Relaxed structures from a DFT study of Ag substituting for Al at the Σ3 (112)[1-10] symmetric tilt grain boundary in CsCl-type NiAl

They can include metastable forms and reference structures, such as a clean host or a free molecule. Learned potentials proposed many of the starting structures, and made any amorphous part.

A periodic cell (AgAl63Ni64), relaxed in r2SCAN:
128
Lattice="11.455 0 0 0 11.455 0 0 0 11.455" pbc="T T T"
Ni 5.73 0 0.001
Ni 8.586 0 0.001
Ni 5.731 2.864 0.001
Ni 8.586 2.863 0.001
Ni 2.863 5.733 0
Ni 11.454 5.733 0.001
Ni 0 8.586 0.001
Ni 2.863 8.586 0
Ni 8.582 8.584 -0.001
Ag 1.429 1.431 1.431
Al 4.266 1.432 1.433
Al 7.158 1.432 1.433
Al 10.051 1.431 1.432
Al 1.431 4.268 1.431
Al 4.306 4.306 1.433
Al 7.159 4.297 1.433
Al 10.012 4.306 1.432
Al 1.431 7.159 1.432
Al 4.297 7.159 1.432
Al 7.159 7.159 1.433
Al 10.02 7.16 1.433
Al 4.305 10.012 1.433
Al 7.158 10.022 1.433
Al 10.012 10.012 1.433
Al 1.431 10.051 1.433
Ni 5.73 0 2.864
Ni 8.586 0 2.864
Ni 2.929 2.93 2.929
Ni 5.731 2.864 2.865
Ni 8.587 2.863 2.864
Ni 11.387 2.933 2.932
Ni -0.001 5.732 2.864
Ni 2.862 5.732 2.864
Ni 5.734 5.734 2.866
Ni 8.583 5.734 2.866
Ni -0.001 8.587 2.865
Ni 2.863 8.586 2.864
Ni 5.734 8.584 2.866
Ni 8.582 8.584 2.866
Ni 2.93 11.387 2.931
Ni 11.386 11.386 2.933
Al 1.431 1.432 4.267
Al 4.304 1.432 4.306
Al 7.158 1.431 4.298
Al 10.012 1.432 4.306
Al 1.431 4.306 4.306
Al 4.309 4.31 4.311
Al 7.159 4.296 4.297
Al 10.007 4.311 4.312
Al 1.431 7.159 4.298
Al 4.295 7.159 4.297
Al 7.159 7.16 4.301
Al 10.021 7.159 4.297
Al 1.431 10.012 4.307
Al 4.31 10.008 4.312
Al 7.158 10.023 4.297
Al 10.007 10.008 4.311
Ni 0 0.001 5.732
Ni 2.862 0 5.732
Ni 0 2.863 5.732
Ni 2.862 2.864 5.732
Ni 5.734 2.865 5.735
Ni 8.583 2.864 5.735
Ni 2.865 5.734 5.735
Ni 5.729 5.73 5.73
Ni 8.588 5.73 5.731
Ni 11.453 5.735 5.735
Ni 2.864 8.584 5.736
Ni 5.729 8.588 5.731
Ni 8.588 8.589 5.731
Ni 11.453 8.584 5.735
Ni 5.733 11.454 5.735
Ni 8.583 11.454 5.735
Al 1.431 1.432 7.16
Al 4.295 1.431 7.16
Al 7.158 1.432 7.16
Al 10.021 1.432 7.16
Al 1.431 4.297 7.16
Al 4.295 4.296 7.16
Al 7.159 4.3 7.16
Al 10.022 4.296 7.16
Al 1.431 7.159 7.16
Al 4.3 7.159 7.16
Al 7.159 7.159 7.16
Al 10.017 7.159 7.159
Al 1.431 10.022 7.16
Al 4.295 10.023 7.16
Al 7.158 10.019 7.16
Al 10.022 10.023 7.16
Ni -0.001 0 8.588
Ni 2.862 0 8.589
Ni -0.001 2.863 8.588
Ni 2.862 2.864 8.588
Ni 5.734 2.865 8.585
Ni 8.583 2.864 8.585
Ni 2.865 5.734 8.585
Ni 5.73 5.729 8.589
Ni 8.588 5.73 8.589
Ni 11.452 5.735 8.584
Ni 2.864 8.584 8.584
Ni 5.73 8.589 8.589
Ni 8.588 8.589 8.589
Ni 11.452 8.584 8.584
Ni 5.733 11.454 8.585
Ni 8.583 11.454 8.584
Al 4.305 1.432 10.014
Al 7.158 1.432 10.023
Al 10.012 1.432 10.014
Al 1.431 4.306 10.014
Al 4.31 4.311 10.009
Al 7.159 4.296 10.023
Al 10.007 4.311 10.008
Al 1.431 7.159 10.022
Al 4.296 7.159 10.022
Al 7.158 7.159 10.018
Al 10.021 7.16 10.023
Al 1.431 10.012 10.013
Al 4.31 10.007 10.008
Al 7.158 10.023 10.023
Al 10.007 10.008 10.009
Al 1.431 1.432 10.053
Ni 2.932 2.932 11.389
Ni 11.386 2.933 11.388
Ni 2.931 11.386 11.388
Ni 11.387 11.386 11.388
Ni 5.735 5.735 11.454
Ni 8.583 5.735 11.454
Ni 5.734 8.584 11.454

A periodic cell (AgAl87Ni88), relaxed in r2SCAN with the first 24 atoms held:
176
Lattice="8.0999 4.9602 0 -8.0999 4.9602 0 0 0 25.9508" pbc="T T T"
Al -1.013 0.835 0
Ni -5.063 3.319 0
Ni -1.013 3.319 0
Ni 3.037 3.319 0
Al -5.063 5.794 0
Al -1.012 5.795 0
Al 3.037 5.795 0
Ni -1.012 8.279 0
Al -3.038 2.48 1.306
Al 1.012 2.48 1.306
Ni -7.088 4.926 1.26
Ni -3.038 4.926 1.26
Ni 1.012 4.926 1.26
Ni 5.063 4.926 1.26
Al -3.037 7.44 1.306
Al 1.012 7.44 1.306
Al -3.038 2.48 24.645
Al 1.012 2.48 24.645
Al -3.037 7.44 24.645
Al 1.012 7.44 24.645
Ni -7.088 4.926 24.691
Ni -3.038 4.926 24.691
Ni 1.012 4.926 24.691
Ni 5.063 4.926 24.691
Ni -1.013 1.65 2.35
Al -5.063 4.141 2.383
Al -1.013 4.139 2.379
Al 3.038 4.141 2.383
Ni -5.064 6.61 2.353
Ni -1.013 6.61 2.353
Ni 3.038 6.61 2.353
Al -1.013 9.101 2.385
Al 1.01 0.834 3.562
Ni -3.035 3.333 3.576
Ni 1.01 3.333 3.577
Ni 5.062 3.332 3.582
Al -3.04 5.795 3.557
Al 1.014 5.795 3.557
Al 5.064 5.794 3.562
Ni 1.013 8.292 3.582
Al -1.013 2.491 4.722
Al 3.033 2.498 4.723
Ni -5.063 4.983 4.733
Ni -1.013 4.978 4.721
Ni 3.037 4.983 4.733
Ni 7.087 4.974 4.742
Al -1.013 7.456 4.723
Al 3.042 7.458 4.722
Ni 1.01 1.681 5.886
Al -3.035 4.155 5.904
Al 1.01 4.155 5.904
Al 5.06 4.156 5.911
Ni -3.042 6.643 5.873
Ni 1.017 6.642 5.872
Ni 5.065 6.641 5.886
Al 1.015 9.116 5.911
Al -1.012 5.793 7.038
Al -1.013 0.83 7.069
Ni -5.052 3.318 7.083
Ni -1.012 3.299 7.085
Ni 3.027 3.318 7.084
Al -5.064 5.804 7.062
Al 3.039 5.804 7.062
Ni -1.012 8.271 7.093
Al -3.035 2.498 8.245
Al 1.01 2.498 8.245
Ni -7.087 4.973 8.249
Ni -3.032 4.98 8.233
Ni 1.007 4.98 8.234
Ni 5.063 4.973 8.249
Al -3.043 7.461 8.235
Al 1.018 7.461 8.234
Ni -1.012 6.594 9.302
Ni -1.013 1.654 9.389
Al -5.04 4.179 9.401
Al -1.012 4.155 9.397
Al 3.015 4.179 9.402
Ni -5.061 6.64 9.394
Ni 3.035 6.64 9.393
Al -1.012 9.102 9.455
Al 1.017 0.865 10.588
Ni -3.038 3.362 10.607
Ni 1.014 3.361 10.607
Ni 4.969 3.379 10.555
Al -3.015 5.843 10.606
Al 0.99 5.843 10.606
Al 5.057 5.826 10.588
Ni 1.106 8.339 10.553
Al -1.013 2.54 11.657
Al 3.02 2.516 11.676
Ni -1.012 4.933 11.708
Ni -5.056 5.028 11.714
Ni 3.031 5.028 11.715
Ni 7.087 5.161 11.745
Al 3.054 7.476 11.676
Ag -1.013 7.5 11.761
Ni 1.008 1.644 12.979
Al -3.037 4.127 12.978
Al 1.011 4.125 12.979
Al 5.051 4.123 12.954
Ni -3.17 6.569 13.042
Ni 1.14 6.568 13.041
Ni 5.062 6.605 12.979
Al 1.022 9.082 12.953
Ni 7.087 4.944 14.22
Ni -5.064 4.981 14.239
Ni -1.013 4.96 14.244
Ni 3.036 4.981 14.24
Al -1.014 2.442 14.274
Al 3.012 2.472 14.295
Al -1.014 7.394 14.261
Al 3.06 7.432 14.294
Ni -3.026 3.297 15.335
Ni 0.999 3.297 15.336
Ni 5.058 3.302 15.315
Ni 1.015 8.263 15.315
Al 1.006 0.806 15.357
Al -3.04 5.768 15.376
Al 1.013 5.768 15.376
Al 5.067 5.766 15.357
Al -5.063 4.118 16.539
Al -1.013 4.115 16.544
Al 3.036 4.118 16.539
Al -1.013 9.071 16.527
Ni -1.013 1.619 16.562
Ni -5.072 6.581 16.569
Ni -1.014 6.58 16.561
Ni 3.045 6.581 16.568
Al -3.035 2.458 17.706
Al 1.009 2.458 17.707
Ni -7.092 4.932 17.705
Ni -3.039 4.933 17.715
Ni 1.014 4.933 17.714
Ni 5.066 4.932 17.704
Al -3.04 7.42 17.699
Al 1.014 7.42 17.699
Al -1.013 0.806 18.887
Ni -5.062 3.278 18.86
Ni -1.013 3.281 18.867
Ni 3.037 3.278 18.86
Al -5.066 5.766 18.889
Al -1.013 5.769 18.888
Al 3.04 5.766 18.889
Ni -1.013 8.24 18.853
Al -3.039 4.132 20.044
Al 1.013 4.132 20.044
Al 5.063 4.131 20.039
Al 1.011 9.091 20.039
Ni 1.01 1.659 20.073
Ni -3.039 6.62 20.068
Ni 1.013 6.62 20.067
Ni 5.063 6.619 20.072
Al -1.013 2.478 21.229
Al 3.037 2.478 21.227
Ni -5.065 4.962 21.217
Ni -1.013 4.963 21.217
Ni 3.038 4.961 21.217
Ni 7.086 4.963 21.216
Al -1.013 7.439 21.224
Al 3.037 7.438 21.227
Al 1.012 0.823 22.392
Ni -3.038 3.321 22.372
Ni 1.013 3.321 22.372
Ni 5.063 3.32 22.369
Al -3.038 5.783 22.39
Al 1.012 5.784 22.39
Al 5.062 5.783 22.392
Ni 1.012 8.28 22.369
Ni -1.013 1.644 23.599
Al -5.063 4.134 23.568
Al -1.013 4.134 23.568
Al 3.037 4.134 23.568
Ni -5.063 6.604 23.598
Ni -1.013 6.604 23.597
Ni 3.037 6.604 23.598
Al -1.013 9.094 23.567

A periodic cell (AgAl87Ni88), relaxed in r2SCAN with the first 24 atoms held:
176
Lattice="8.0999 4.9602 0 -8.0999 4.9602 0 0 0 25.9508" pbc="T T T"
Al -1.013 0.835 0
Ni -5.063 3.319 0
Ni -1.013 3.319 0
Ni 3.037 3.319 0
Al -5.063 5.794 0
Al -1.012 5.795 0
Al 3.037 5.795 0
Ni -1.012 8.279 0
Al -3.038 2.48 1.306
Al 1.012 2.48 1.306
Ni -7.088 4.926 1.26
Ni -3.038 4.926 1.26
Ni 1.012 4.926 1.26
Ni 5.063 4.926 1.26
Al -3.037 7.44 1.306
Al 1.012 7.44 1.306
Al -3.038 2.48 24.645
Al 1.012 2.48 24.645
Al -3.037 7.44 24.645
Al 1.012 7.44 24.645
Ni -7.088 4.926 24.691
Ni -3.038 4.926 24.691
Ni 1.012 4.926 24.691
Ni 5.063 4.926 24.691
Ni -1.013 6.605 2.343
Ni -1.013 1.645 2.357
Al -5.061 4.142 2.381
Al -1.013 4.136 2.381
Al 3.035 4.142 2.381
Ni -5.062 6.612 2.353
Ni 3.036 6.612 2.354
Al -1.013 9.1 2.381
Al 1.014 0.836 3.561
Ni -3.035 3.331 3.582
Ni 1.01 3.33 3.583
Ni 5.057 3.333 3.571
Al -3.035 5.795 3.556
Al 1.009 5.795 3.556
Al 5.06 5.796 3.561
Ni 1.018 8.294 3.571
Al -1.013 2.489 4.728
Al 3.037 2.506 4.723
Ni -5.052 4.993 4.726
Ni -1.013 4.967 4.727
Ni 3.026 4.993 4.726
Ni 7.087 4.979 4.734
Al -1.012 7.449 4.694
Al 3.038 7.466 4.723
Ni 1.014 1.69 5.886
Al -3.036 4.161 5.907
Al 1.01 4.16 5.907
Al 5.054 4.164 5.896
Ni -3.034 6.653 5.873
Ni 1.009 6.653 5.874
Ni 5.06 6.651 5.887
Al 1.021 9.124 5.895
Al -1.013 5.792 7.048
Ni -1.013 8.234 6.973
Al -1.013 0.822 7.09
Ni -5.063 3.331 7.09
Ni -1.013 3.305 7.084
Ni 3.038 3.331 7.091
Al -5.037 5.822 7.053
Al 3.012 5.822 7.053
Al -3.044 2.511 8.247
Al 1.018 2.511 8.247
Ni -6.991 5.021 8.183
Ni -3.034 4.987 8.235
Ni 1.009 4.987 8.235
Ni 4.966 5.021 8.184
Al -3.016 7.485 8.26
Al 0.99 7.485 8.26
Ni -1.014 1.774 9.402
Al -5.052 4.156 9.417
Al -1.013 4.159 9.419
Al 3.026 4.156 9.417
Ni -1.013 6.518 9.38
Ni -5.06 6.621 9.396
Ni 3.033 6.621 9.396
Ag -1.013 9.118 9.422
Al 0.989 0.819 10.584
Ni -3.036 3.324 10.624
Ni 1.01 3.324 10.624
Al -3.041 5.798 10.596
Al 1.015 5.797 10.596
Al 5.084 5.78 10.584
Ni 4.964 3.297 10.681
Ni 1.109 8.257 10.68
Al -1.014 7.5 11.629
Al -1.014 2.538 11.685
Al 3.004 2.472 11.688
Ni -5.064 4.994 11.722
Ni -1.013 5.047 11.736
Ni 3.038 4.995 11.723
Al 3.068 7.433 11.688
Ni 7.086 5.093 11.857
Ni 1.009 1.649 12.987
Al -3.038 4.135 12.985
Al 1.011 4.135 12.985
Al 5.055 4.132 12.996
Ni -3.046 6.609 12.975
Ni 1.014 6.608 12.974
Ni 5.061 6.609 12.987
Al 1.018 9.092 12.995
Ni -5.062 4.997 14.246
Ni -1.014 4.974 14.244
Ni 3.034 4.998 14.247
Al -1.014 2.458 14.292
Al 3.035 2.482 14.295
Ni 7.086 4.97 14.29
Al -1.014 7.426 14.265
Al 3.036 7.442 14.295
Ni -3.036 3.312 15.337
Ni 1.009 3.312 15.338
Ni 5.065 3.308 15.341
Ni 1.007 8.268 15.341
Al 1.015 0.821 15.374
Al -3.036 5.782 15.362
Al 1.009 5.782 15.363
Al 5.058 5.782 15.374
Al -5.063 4.129 16.543
Al -1.014 4.125 16.543
Al 3.036 4.129 16.544
Ni -1.014 1.625 16.571
Ni -5.06 6.593 16.567
Ni -1.014 6.59 16.559
Ni 3.032 6.592 16.567
Al -1.014 9.079 16.559
Al -3.04 2.47 17.708
Al 1.013 2.469 17.708
Ni -7.086 4.945 17.722
Ni -3.037 4.945 17.712
Ni 1.011 4.944 17.712
Ni 5.059 4.945 17.722
Al -3.037 7.429 17.71
Al 1.01 7.429 17.71
Al -1.013 0.814 18.896
Ni -5.064 3.287 18.864
Ni -1.013 3.286 18.861
Ni 3.038 3.287 18.864
Al -5.061 5.775 18.893
Al -1.013 5.774 18.89
Al 3.034 5.775 18.893
Ni -1.013 8.245 18.871
Al -3.038 4.138 20.043
Al 1.011 4.138 20.043
Al 5.061 4.138 20.048
Al 1.012 9.098 20.047
Ni 1.013 1.666 20.074
Ni -3.037 6.626 20.074
Ni 1.01 6.625 20.074
Ni 5.06 6.626 20.074
Al -1.013 2.483 21.228
Al 3.037 2.483 21.229
Ni -5.062 4.967 21.22
Ni -1.014 4.967 21.219
Ni 3.035 4.967 21.22
Ni 7.086 4.967 21.222
Al -1.013 7.442 21.232
Al 3.036 7.443 21.229
Al 1.012 0.826 22.393
Ni -3.038 3.323 22.371
Ni 1.013 3.322 22.371
Ni 5.062 3.323 22.373
Al -3.038 5.785 22.393
Al 1.011 5.785 22.393
Al 5.061 5.786 22.393
Ni 1.013 8.283 22.373
Ni -1.013 1.645 23.599
Al -5.063 4.135 23.569
Al -1.013 4.135 23.568
Al 3.037 4.135 23.569
Ni -5.062 6.605 23.599
Ni -1.013 6.604 23.6
Ni 3.037 6.605 23.599
Al -1.013 9.095 23.57

A periodic cell (AgAl87Ni88), relaxed in r2SCAN with the first 24 atoms held:
176
Lattice="8.0999 4.9602 0 -8.0999 4.9602 0 0 0 25.9508" pbc="T T T"
Al -1.013 0.835 0
Ni -5.063 3.319 0
Ni -1.013 3.319 0
Ni 3.037 3.319 0
Al -5.063 5.794 0
Al -1.012 5.795 0
Al 3.037 5.795 0
Ni -1.012 8.279 0
Al -3.038 2.48 1.306
Al 1.012 2.48 1.306
Ni -7.088 4.926 1.26
Ni -3.038 4.926 1.26
Ni 1.012 4.926 1.26
Ni 5.063 4.926 1.26
Al -3.037 7.44 1.306
Al 1.012 7.44 1.306
Al -3.038 2.48 24.645
Al 1.012 2.48 24.645
Al -3.037 7.44 24.645
Al 1.012 7.44 24.645
Ni -7.088 4.926 24.691
Ni -3.038 4.926 24.691
Ni 1.012 4.926 24.691
Ni 5.063 4.926 24.691
Ni -5.064 6.608 2.349
Ni -1.012 6.607 2.35
Ni -1.014 1.648 2.353
Al -5.063 4.138 2.381
Al -1.013 4.137 2.381
Al 3.037 4.139 2.382
Ni 3.037 6.608 2.353
Al -1.012 9.099 2.382
Al 1.012 0.832 3.559
Ni -3.038 3.327 3.577
Ni 1.01 3.33 3.58
Ni 5.062 3.328 3.577
Al -3.038 5.789 3.552
Al 1.012 5.792 3.559
Al 5.062 5.791 3.561
Ni 1.015 8.29 3.58
Al -1.015 2.489 4.724
Al 3.035 2.491 4.717
Ni -5.061 4.974 4.727
Ni -1.016 4.975 4.727
Ni 3.036 4.974 4.733
Ni 7.088 4.975 4.733
Al 3.039 7.45 4.724
Al -1.011 7.451 4.717
Ni 1.013 1.679 5.879
Al -3.038 4.142 5.903
Al 5.062 4.146 5.904
Al 1.007 4.151 5.907
Ni -3.038 6.63 5.86
Ni 1.011 6.64 5.88
Ni 5.062 6.627 5.887
Al 1.017 9.111 5.906
Al -1.01 0.827 7.062
Ni -5.059 3.297 7.092
Ni -1.017 3.298 7.093
Ni 3.03 3.301 7.075
Al -5.06 5.787 7.054
Al -1.016 5.787 7.054
Al 3.034 5.787 7.063
Ni -1.005 8.261 7.076
Al -3.038 2.472 8.249
Al 1.012 2.494 8.245
Ni -3.038 4.941 8.23
Ni -7.075 4.973 8.236
Ni 1 4.973 8.236
Ni 5.062 4.952 8.242
Al -3.038 7.429 8.2
Al 1.013 7.454 8.245
Ni -1.011 1.656 9.392
Al -5.062 4.147 9.411
Al -1.014 4.147 9.411
Al 3.024 4.155 9.401
Ni -5.056 6.616 9.381
Ni -1.02 6.616 9.382
Ni 3.035 6.616 9.392
Al -1 9.115 9.401
Ni 5.062 3.286 10.46
Al 1.034 0.86 10.581
Ni -3.038 3.313 10.604
Ni 1.014 3.344 10.623
Al -3.038 5.784 10.572
Al 0.99 5.819 10.582
Al 5.062 5.765 10.626
Ni 1.01 8.304 10.624
Al -1.009 2.5 11.668
Al 3.071 2.515 11.666
Ni -5.058 5.015 11.713
Ni -1.019 5.016 11.713
Ni 2.951 5.039 11.689
Ni 7.173 5.04 11.689
Al -1.048 7.475 11.667
Al 3.032 7.46 11.668
Ni 1.036 1.667 12.973
Al -3.039 4.109 12.974
Al 0.997 4.146 12.974
Ag 5.061 4.076 12.975
Ni -3.041 6.47 12.974
Ni 0.982 6.628 12.974
Ni 5.059 6.678 12.973
Al 1.025 9.107 12.974
Ni -5.059 5.012 14.235
Ni -1.02 5.012 14.235
Al -1.01 2.497 14.281
Al 3.07 2.512 14.283
Ni 2.949 5.036 14.26
Ni 7.172 5.037 14.259
Al -1.049 7.473 14.284
Al 3.031 7.457 14.281
Ni -3.039 3.311 15.345
Ni 1.013 3.343 15.326
Al 5.061 5.763 15.323
Ni 1.009 8.303 15.325
Al 1.033 0.858 15.368
Al -3.039 5.782 15.377
Al 0.988 5.818 15.368
Ni 5.06 3.283 15.49
Al -5.062 4.145 16.538
Al -1.015 4.146 16.538
Al 3.023 4.154 16.549
Al -1.001 9.114 16.548
Ni -1.012 1.655 16.557
Ni -5.057 6.614 16.568
Ni -1.021 6.615 16.569
Ni 3.034 6.615 16.557
Al -3.038 2.471 17.7
Al 1.011 2.493 17.704
Ni -3.038 4.94 17.72
Ni -7.075 4.971 17.714
Ni 0.999 4.971 17.714
Ni 5.062 4.951 17.708
Al -3.039 7.428 17.75
Al 1.012 7.453 17.704
Al -1.01 0.826 18.887
Ni -5.059 3.297 18.858
Ni -1.017 3.297 18.858
Ni 3.029 3.3 18.875
Al -5.06 5.786 18.896
Al -1.016 5.786 18.896
Al 3.034 5.787 18.887
Ni -1.006 8.26 18.874
Al -3.038 4.14 20.047
Al 1.006 4.15 20.044
Al 5.062 4.145 20.046
Al 1.017 9.11 20.044
Ni 1.012 1.678 20.07
Ni -3.039 6.628 20.09
Ni 1.011 6.638 20.07
Ni 5.062 6.626 20.062
Al -1.015 2.488 21.226
Al 3.035 2.489 21.233
Ni -5.061 4.973 21.222
Ni -1.016 4.973 21.223
Ni 3.035 4.973 21.216
Ni 7.087 4.973 21.216
Al -1.011 7.449 21.233
Al 3.039 7.448 21.226
Al 1.012 0.831 22.391
Ni -3.038 3.326 22.373
Ni 1.01 3.328 22.371
Ni 5.062 3.327 22.373
Al -3.038 5.788 22.399
Al 1.012 5.791 22.391
Al 5.062 5.79 22.39
Ni 1.015 8.289 22.37
Ni -1.013 1.647 23.597
Al -5.063 4.137 23.57
Al -1.013 4.137 23.57
Al 3.037 4.138 23.568
Ni -5.063 6.607 23.601
Ni -1.012 6.607 23.601
Ni 3.038 6.607 23.597
Al -1.012 9.098 23.568

A periodic cell (AgAl87Ni88), relaxed in r2SCAN with the first 24 atoms held:
176
Lattice="8.0999 4.9602 0 -8.0999 4.9602 0 0 0 25.9508" pbc="T T T"
Al -1.013 0.835 0
Ni -5.063 3.319 0
Ni -1.013 3.319 0
Ni 3.037 3.319 0
Al -5.063 5.794 0
Al -1.012 5.795 0
Al 3.037 5.795 0
Ni -1.012 8.279 0
Al -3.038 2.48 1.306
Al 1.012 2.48 1.306
Ni -7.088 4.926 1.26
Ni -3.038 4.926 1.26
Ni 1.012 4.926 1.26
Ni 5.063 4.926 1.26
Al -3.037 7.44 1.306
Al 1.012 7.44 1.306
Al -3.038 2.48 24.645
Al 1.012 2.48 24.645
Al -3.037 7.44 24.645
Al 1.012 7.44 24.645
Ni -7.088 4.926 24.691
Ni -3.038 4.926 24.691
Ni 1.012 4.926 24.691
Ni 5.063 4.926 24.691
Ni -1.015 1.646 2.349
Ni 3.039 6.606 2.349
Al -5.064 4.136 2.378
Al -1.012 4.136 2.378
Al 3.038 4.136 2.385
Ni -5.063 6.606 2.354
Ni -1.012 6.606 2.354
Al -1.013 9.096 2.385
Al 1.007 0.829 3.558
Ni -3.037 3.324 3.568
Ni 1.011 3.327 3.58
Ni 5.062 3.321 3.585
Al -3.038 5.789 3.559
Al 1.017 5.789 3.557
Al 5.062 5.784 3.559
Ni 1.014 8.287 3.58
Al -1.017 2.486 4.719
Al 3.035 2.486 4.725
Ni -5.068 4.971 4.72
Ni -1.007 4.971 4.72
Ni 3.041 4.967 4.739
Ni 7.083 4.967 4.74
Al -1.01 7.446 4.725
Al 3.042 7.446 4.718
Ni 1.001 1.679 5.873
Al -3.037 4.137 5.88
Al 1.012 4.149 5.906
Al 5.062 4.136 5.916
Ni -3.037 6.63 5.887
Ni 1.025 6.639 5.872
Ni 5.063 6.62 5.878
Al 1.013 9.11 5.906
Al -5.071 5.787 7.048
Al -1.004 5.787 7.048
Al -1.017 0.824 7.063
Ni -5.055 3.301 7.084
Ni -1.019 3.301 7.085
Ni 3.034 3.3 7.094
Al 3.042 5.784 7.063
Ni -1.008 8.26 7.093
Ni -3.037 4.923 8.134
Al -3.038 2.472 8.24
Al 0.983 2.498 8.236
Ni 5.062 4.938 8.245
Ni -7.089 4.968 8.236
Ni 1.014 4.968 8.236
Al 1.042 7.458 8.235
Al -3.038 7.417 8.279
Ni -5.171 6.635 9.337
Ni -0.904 6.635 9.336
Ni -1.02 1.648 9.391
Al 3.031 4.141 9.414
Al -5.044 4.157 9.426
Al -1.031 4.157 9.426
Ni 3.045 6.609 9.391
Al -1.007 9.101 9.414
Al 0.993 0.818 10.591
Ni -3.037 3.209 10.623
Ni 1.02 3.305 10.627
Ni 5.062 3.427 10.627
Ag -3.038 5.796 10.602
Al 1.031 5.779 10.591
Al 5.062 5.789 10.597
Ni 1.004 8.266 10.626
Al 3.066 2.444 11.657
Al -1.003 2.461 11.677
Ni 3.041 4.976 11.728
Ni 7.083 4.975 11.728
Al -1.042 7.404 11.656
Al 3.027 7.422 11.676
Ni -5.17 4.935 11.772
Ni -0.906 4.935 11.771
Ni 1.012 1.631 12.98
Al -3.038 4.139 12.959
Al 1.034 4.113 12.994
Al 5.062 4.132 12.991
Ni 1.008 6.591 12.98
Ni 5.059 6.611 12.988
Al 0.989 9.073 12.994
Ni -3.042 6.621 13.102
Ni 3.035 5.015 14.245
Ni 7.087 5.014 14.245
Al -1.014 2.501 14.286
Al 3.029 2.497 14.289
Ni -5.055 5.012 14.258
Ni -1.023 5.012 14.257
Al -1.008 7.457 14.288
Al 3.036 7.462 14.286
Ni -3.039 3.331 15.335
Ni 1.011 3.325 15.346
Ni 5.061 3.328 15.342
Ni 1.012 8.285 15.346
Al 1.012 0.835 15.371
Al -3.039 5.795 15.398
Al 1.011 5.796 15.37
Al 5.061 5.801 15.366
Al 3.036 4.145 16.545
Al -1.013 9.105 16.545
Ni -1.014 1.648 16.564
Al -5.063 4.144 16.551
Al -1.014 4.144 16.55
Ni -5.071 6.61 16.572
Ni -1.007 6.61 16.572
Ni 3.036 6.609 16.564
Al -3.038 2.484 17.708
Al 1.009 2.485 17.713
Ni -7.088 4.961 17.721
Ni -3.038 4.959 17.729
Ni 1.012 4.961 17.72
Ni 5.062 4.959 17.712
Al -3.038 7.445 17.712
Al 1.014 7.445 17.713
Al -1.015 0.828 18.892
Ni -5.061 3.3 18.868
Ni -1.015 3.3 18.868
Ni 3.036 3.3 18.865
Al -5.065 5.788 18.897
Al -1.012 5.788 18.896
Al 3.038 5.788 18.892
Ni -1.012 8.261 18.865
Al 1.012 4.148 20.047
Al 5.062 4.148 20.044
Al 1.012 9.108 20.047
Ni 1.009 1.676 20.076
Al -3.038 4.147 20.05
Ni -3.039 6.636 20.076
Ni 1.013 6.636 20.075
Ni 5.061 6.636 20.075
Al -1.014 2.49 21.231
Al 3.036 2.49 21.23
Ni -5.064 4.975 21.223
Ni -1.013 4.975 21.223
Ni 3.037 4.975 21.22
Ni 7.085 4.975 21.22
Al 3.037 7.45 21.231
Al -1.013 7.451 21.23
Al 1.011 0.83 22.394
Ni -3.038 3.327 22.374
Ni 1.012 3.328 22.372
Ni 5.062 3.327 22.371
Al -3.038 5.791 22.394
Al 1.013 5.79 22.393
Al 5.062 5.79 22.393
Ni 1.013 8.287 22.372
Ni -1.013 1.647 23.599
Al -5.063 4.138 23.57
Al -1.013 4.138 23.57
Al 3.037 4.138 23.569
Ni -5.063 6.607 23.599
Ni -1.013 6.607 23.599
Ni 3.037 6.607 23.599
Al -1.013 9.098 23.569
